Relaxed structures: I4/mmm Pt2Si(101) on Cmcm Al2TiO5(010)

5 cells of Pt2Si(101) on 2 of Al2TiO5(010), with [10-1] along [100]; the film is strained by +0.6% and −2.1% in the plane and +1.2% along its normal. The learned potential PET-MAD placed the film on the substrate, for up to three pairs of terminations. DFT then relaxed up to 6 Å on each side of the interface, with the rest of the substrate held and the rest of the film rigid, and the same atoms of each slab alone.

The interface (32 Al, 80 O, 40 Pt, 20 Si and 16 Ti atoms), relaxed in r2SCAN+rVV10:
188
Lattice="-7.1802 0 0 -3.5901 -9.6411 0 0 0 44.8" pbc="T T F"
O -7.181 -8.669 6.948
O -3.591 -8.669 6.948
O -7.184 -5.79 6.944
O -3.594 -5.79 6.944
Ti -7.182 -7.228 7.969
Ti -3.592 -7.228 7.969
Al -7.181 -4.385 8.021
Al -3.591 -4.385 8.021
Al -7.18 -0.434 8.025
Al -3.59 -0.434 8.025
O -5.386 -4.122 8.215
O -1.796 -4.122 8.215
O -5.386 -0.69 8.219
O -1.796 -0.69 8.219
O -7.181 -2.407 8.67
O -3.591 -2.407 8.67
O -8.976 -7.229 8.906
O -5.386 -7.229 8.906
O -7.182 -9.024 9.531
O -3.592 -9.024 9.531
O -7.182 -5.436 9.528
O -3.592 -5.436 9.528
Ti -5.386 -2.41 9.489
Ti -1.796 -2.41 9.489
Al -8.977 -8.993 9.901
Al -5.387 -8.993 9.901
Al -8.977 -5.47 9.9
Al -5.387 -5.47 9.9
O -5.386 -3.71 10.761
O -1.796 -3.71 10.761
O -5.387 -1.113 10.764
O -1.797 -1.113 10.764
O -8.976 -8.503 11.636
O -5.386 -8.503 11.636
O -8.976 -5.96 11.635
O -5.386 -5.96 11.635
Al -5.385 -4.28 12.51
Al -1.795 -4.28 12.51
Al -5.385 -0.54 12.51
Al -1.795 -0.54 12.51
Ti -8.975 -7.231 12.926
Ti -5.385 -7.231 12.926
O -7.18 -4.182 12.947
O -3.59 -4.182 12.947
O -7.18 -0.639 12.947
O -3.59 -0.639 12.947
O -5.385 -2.41 13.388
O -1.795 -2.41 13.388
O -7.18 -7.231 13.676
O -3.59 -7.231 13.676
O -8.975 -9.002 14.117
O -5.385 -9.002 14.117
O -8.975 -5.46 14.117
O -5.385 -5.46 14.117
Ti -7.18 -2.41 14.138
Ti -3.59 -2.41 14.138
Al -7.18 -9.101 14.554
Al -3.59 -9.101 14.554
Al -7.18 -5.361 14.554
Al -3.59 -5.361 14.554
O -7.18 -3.693 15.449
O -3.59 -3.693 15.449
O -7.18 -1.127 15.449
O -3.59 -1.127 15.449
O -7.18 -8.514 16.279
O -3.59 -8.514 16.279
O -7.18 -5.948 16.279
O -3.59 -5.948 16.279
Al -7.18 -4.28 17.174
Al -3.59 -4.28 17.174
Al -7.18 -0.54 17.174
Al -3.59 -0.54 17.174
Ti -7.18 -7.231 17.589
Ti -3.59 -7.231 17.589
O -5.385 -4.182 17.61
O -1.795 -4.182 17.61
O -5.385 -0.639 17.61
O -1.795 -0.639 17.61
O -7.18 -2.41 18.052
O -3.59 -2.41 18.052
O -8.975 -7.231 18.339
O -5.385 -7.231 18.339
O -7.18 -9.002 18.781
O -3.59 -9.002 18.781
O -7.18 -5.46 18.781
O -3.59 -5.46 18.781
Ti -5.385 -2.41 18.802
Ti -1.795 -2.41 18.802
Al -8.975 -9.101 19.218
Al -5.385 -9.101 19.218
Al -8.975 -5.361 19.218
Al -5.385 -5.361 19.218
O -5.332 -3.691 20.097
O -1.852 -3.693 20.09
O -5.404 -1.128 20.105
O -1.78 -1.129 20.101
O -9.015 -8.513 20.966
O -5.347 -8.516 20.964
O -8.937 -5.941 20.963
O -5.438 -5.949 20.952
Al -5.406 -4.272 21.826
Al -1.784 -4.249 21.821
Al -5.4 -0.573 21.83
Al -1.793 -0.578 21.822
O -7.188 -3.985 22.09
O -3.592 -4.284 22.24
O -3.593 -0.575 22.209
Ti -8.964 -7.218 22.264
Ti -5.409 -7.225 22.267
O -7.187 -0.635 22.291
O -5.346 -2.397 22.733
O -1.86 -2.42 22.692
O -7.195 -7.364 22.992
O -3.589 -7.164 23.077
Ti -7.19 -2.522 23.379
O -9.014 -8.998 23.519
O -5.382 -8.93 23.507
O -8.874 -5.489 23.511
O -5.459 -5.478 23.476
Ti -3.593 -2.438 23.579
Al -7.193 -9.137 23.724
Al -3.575 -5.348 23.757
Al -3.61 -9.135 23.905
Al -7.145 -5.486 24.323
O -3.563 -3.83 24.742
O -7.122 -3.702 24.717
O -7.533 -1.107 24.708
O -3.633 -1.021 24.69
Si -0.672 -0.976 26.374
Pt -6.75 -6.675 26.546
Pt -3.049 -4.853 26.661
Pt -10.293 -8.629 26.757
Pt -3.007 -0.921 26.764
Pt -6.583 -2.867 26.882
Si -4.407 -6.731 27.184
Si -7.891 -8.616 27.342
Si -7.893 -4.794 27.403
Si -4.219 -2.877 27.493
Pt -5.493 -8.624 28.253
Pt -9.092 -6.696 28.28
Pt -5.443 -4.86 28.291
Pt -1.835 -2.816 28.277
Pt -5.468 -0.908 28.28
Pt -7.836 -8.619 29.857
Pt -4.232 -6.734 29.864
Pt -7.816 -4.771 29.882
Pt -4.226 -2.85 29.908
Pt -0.643 -0.899 29.877
Si -5.461 -8.637 30.68
Si -9.05 -6.702 30.712
Si -5.446 -4.8 30.718
Si -1.846 -2.829 30.7
Si -5.474 -0.908 30.697
Pt -10.272 -8.632 31.537
Pt -6.681 -6.704 31.537
Pt -3.091 -4.776 31.537
Pt -6.681 -2.847 31.537
Pt -3.091 -0.919 31.537
Pt -5.569 -8.633 33.181
Pt -9.159 -6.704 33.181
Pt -5.569 -4.776 33.181
Pt -1.979 -2.848 33.181
Pt -5.569 -0.92 33.181
Si -3.219 -8.631 34.002
Si -6.809 -6.703 34.002
Si -3.219 -4.775 34.002
Si -6.809 -2.847 34.002
Si -3.219 -0.918 34.002
Pt -8.052 -8.632 34.85
Pt -4.462 -6.704 34.85
Pt -8.052 -4.776 34.85
Pt -4.462 -2.847 34.85
Pt -0.872 -0.919 34.85
Pt -3.245 -8.632 36.429
Pt -6.835 -6.704 36.429
Pt -3.245 -4.776 36.429
Pt -6.835 -2.847 36.429
Pt -3.245 -0.919 36.429
Si -7.989 -8.632 37.395
Si -4.399 -6.704 37.395
Si -7.989 -4.775 37.395
Si -4.399 -2.847 37.395
Si -0.809 -0.919 37.395
Pt -5.629 -8.632 37.918
Pt -9.22 -6.704 37.918
Pt -5.629 -4.776 37.918
Pt -2.039 -2.848 37.918
Pt -5.629 -0.919 37.918

The strained slab of I4/mmm Pt2Si(101) alone (40 Pt and 20 Si atoms), relaxed in r2SCAN+rVV10:
60
Lattice="-7.1802 0 0 -3.5901 -9.6411 0 0 0 25.6" pbc="T T F"
Pt -10.234 -8.664 7.222
Pt -6.644 -6.736 7.222
Pt -3.053 -4.808 7.222
Pt -6.644 -2.88 7.222
Pt -3.053 -0.951 7.222
Si -7.871 -8.666 7.776
Si -4.281 -6.738 7.776
Si -7.871 -4.81 7.776
Si -4.281 -2.881 7.776
Si -0.691 -0.953 7.776
Pt -5.444 -8.665 8.704
Pt -9.034 -6.737 8.704
Pt -5.444 -4.809 8.704
Pt -1.853 -2.88 8.704
Pt -5.444 -0.952 8.704
Pt -7.817 -8.659 10.299
Pt -4.227 -6.731 10.299
Pt -7.817 -4.803 10.299
Pt -4.227 -2.874 10.299
Pt -0.637 -0.946 10.299
Si -5.465 -8.659 11.149
Si -9.055 -6.731 11.149
Si -5.465 -4.803 11.149
Si -1.875 -2.875 11.149
Si -5.465 -0.946 11.149
Pt -10.296 -8.661 11.977
Pt -6.706 -6.733 11.977
Pt -3.116 -4.804 11.977
Pt -6.706 -2.876 11.977
Pt -3.116 -0.948 11.977
Pt -5.593 -8.662 13.622
Pt -9.183 -6.733 13.622
Pt -5.593 -4.805 13.622
Pt -2.003 -2.877 13.622
Pt -5.593 -0.949 13.622
Si -3.243 -8.66 14.442
Si -6.833 -6.732 14.442
Si -3.243 -4.804 14.442
Si -6.833 -2.876 14.442
Si -3.243 -0.948 14.442
Pt -8.076 -8.661 15.29
Pt -4.486 -6.733 15.29
Pt -8.076 -4.805 15.29
Pt -4.486 -2.876 15.29
Pt -0.896 -0.948 15.29
Pt -3.269 -8.661 16.87
Pt -6.86 -6.733 16.87
Pt -3.269 -4.805 16.87
Pt -6.86 -2.876 16.87
Pt -3.269 -0.948 16.87
Si -8.014 -8.661 17.836
Si -4.424 -6.732 17.836
Si -8.014 -4.804 17.836
Si -4.424 -2.876 17.836
Si -0.834 -0.948 17.836
Pt -5.654 -8.661 18.358
Pt -9.244 -6.733 18.358
Pt -5.654 -4.805 18.358
Pt -2.063 -2.877 18.358
Pt -5.654 -0.948 18.358
